Relaxed crystal structures

ThNi2Si (P63/mmc), relaxed in r2SCAN:
{"group": "P6_3/mmc", "cell": {"a": 4.027, "c": 9.476}, "sites": [["Th", "2c", "1/3", "2/3", 0.25], ["Ni", "4f", "1/3", "2/3", 0.5525], ["Si", "2a", 0, 0, 0]]}

ThNi2Si (R-3m), relaxed in r2SCAN:
{"group": "R-3m", "cell": {"a": 3.965, "c": 14.585}, "sites": [["Th", "3a", 0, 0, 0], ["Ni", "6c", 0, 0, 0.2045], ["Si", "3b", 0, 0, 0.5]]}

ThNi2Si (Cmcm), relaxed in r2SCAN:
{"group": "Cmcm", "cell": {"a": 3.914, "b": 17.184, "c": 3.954}, "sites": [["Th", "4c", 0, 0.1037, 0.25], ["Si", "4c", 0, 0.3197, 0.25], ["Ni", "4c", 0, 0.4582, 0.25], ["Ni", "4c", 0, 0.7503, 0.25]]}

ThNi2Al (R-3m), relaxed in r2SCAN:
{"group": "R-3m", "cell": {"a": 4.195, "c": 13.762}, "sites": [["Th", "3a", 0, 0, 0], ["Ni", "6c", 0, 0, 0.2036], ["Al", "3b", 0, 0, 0.5]]}

ThNi2Si (Cmcm), relaxed in r2SCAN:
{"group": "Cmcm", "cell": {"a": 3.881, "b": 10.715, "c": 6.37}, "sites": [["Th", "4c", 0, 0.4267, 0.25], ["Si", "4c", 0, 0.7096, 0.25], ["Ni", "8f", 0, 0.1672, 0.0536]]}

ThNi2Si (Pmma), relaxed in r2SCAN:
{"group": "Pmma", "cell": {"a": 5.208, "b": 3.943, "c": 6.513}, "sites": [["Th", "2f", 0.25, 0.5, 0.7011], ["Ni", "2f", 0.25, 0.5, 0.1364], ["Ni", "2a", 0, 0, 0], ["Si", "2e", 0.25, 0, 0.3045]]}
